Relaxed crystal structures

NaFe4P12 (Im-3), relaxed in r2SCAN:
{"group": "Im-3", "cell": {"a": 7.793}, "sites": [["Na", "2a", 0, 0, 0], ["Fe", "8c", 0.25, 0.25, 0.25], ["P", "24g", 0, 0.3524, 0.1466]]}

ThMnFe3P12 (R-3), relaxed in r2SCAN:
{"group": "R-3", "cell": {"a": 11.071, "c": 6.758}, "sites": [["Th", "3a", 0, 0, 0], ["Mn", "3b", 0, 0, 0.5], ["Fe", "9d", 0.5, 0, 0.5], ["P", "18f", 0.1699, 0.9831, 0.3324], ["P", "18f", 0.0665, 0.782, 0.1332]]}

ThMn2Fe2P12 (C2/m), relaxed in r2SCAN:
{"group": "C2/m", "cell": {"a": 11.104, "b": 7.798, "c": 7.891, "beta": 134.76}, "sites": [["Th", "2a", 0, 0, 0], ["Mn", "4e", 0.25, 0.25, 0], ["Fe", "4f", 0.25, 0.25, 0.5], ["P", "8j", 0.1504, 0.3512, 0.1537], ["P", "8j", -0.0045, 0.1496, 0.6426], ["P", "4i", 0.3563, 0, 0.212], ["P", "4i", 0.6495, 0, 0.4982]]}

ThMn3CoP12 (R-3), relaxed in r2SCAN:
{"group": "R-3", "cell": {"a": 11.114, "c": 6.85}, "sites": [["Th", "3a", 0, 0, 0], ["Co", "3b", 0, 0, 0.5], ["Mn", "9d", 0.5, 0, 0.5], ["P", "18f", 0.1668, 0.9819, 0.3341], ["P", "18f", 0.0684, 0.7831, 0.136]]}

ThMn3NiP12 (R-3), relaxed in r2SCAN:
{"group": "R-3", "cell": {"a": 11.116, "c": 6.839}, "sites": [["Th", "3a", 0, 0, 0], ["Ni", "3b", 0, 0, 0.5], ["Mn", "9d", 0.5, 0, 0.5], ["P", "18f", 0.1706, 0.983, 0.33], ["P", "18f", 0.0673, 0.7822, 0.1339]]}

Th2Mn6CoNiP24 (R-3), relaxed in r2SCAN:
{"group": "R-3", "cell": {"a": 11.102, "c": 13.718}, "sites": [["Th", "6c", 0, 0, 0.2498], ["Co", "3a", 0, 0, 0], ["Ni", "3b", 0, 0, 0.5], ["Mn", "9e", 0.5, 0, 0], ["Mn", "9d", 0.5, 0, 0.5], ["P", "18f", 0.166, 0.982, 0.0825], ["P", "18f", 0.1714, 0.9835, 0.5848], ["P", "18f", 0.0698, 0.7843, 0.1839], ["P", "18f", 0.0657, 0.7814, 0.6808]]}

Th2Mn6NiPtP24 (R-3), relaxed in r2SCAN:
{"group": "R-3", "cell": {"a": 11.17, "c": 13.74}, "sites": [["Th", "6c", 0, 0, 0.2514], ["Pt", "3a", 0, 0, 0], ["Ni", "3b", 0, 0, 0.5], ["Mn", "9e", 0.5, 0, 0], ["Mn", "9d", 0.5, 0, 0.5], ["P", "18f", 0.1758, 0.9816, 0.0882], ["P", "18f", 0.1701, 0.9834, 0.5848], ["P", "18f", 0.0655, 0.7811, 0.1823], ["P", "18f", 0.0691, 0.7845, 0.6838]]}
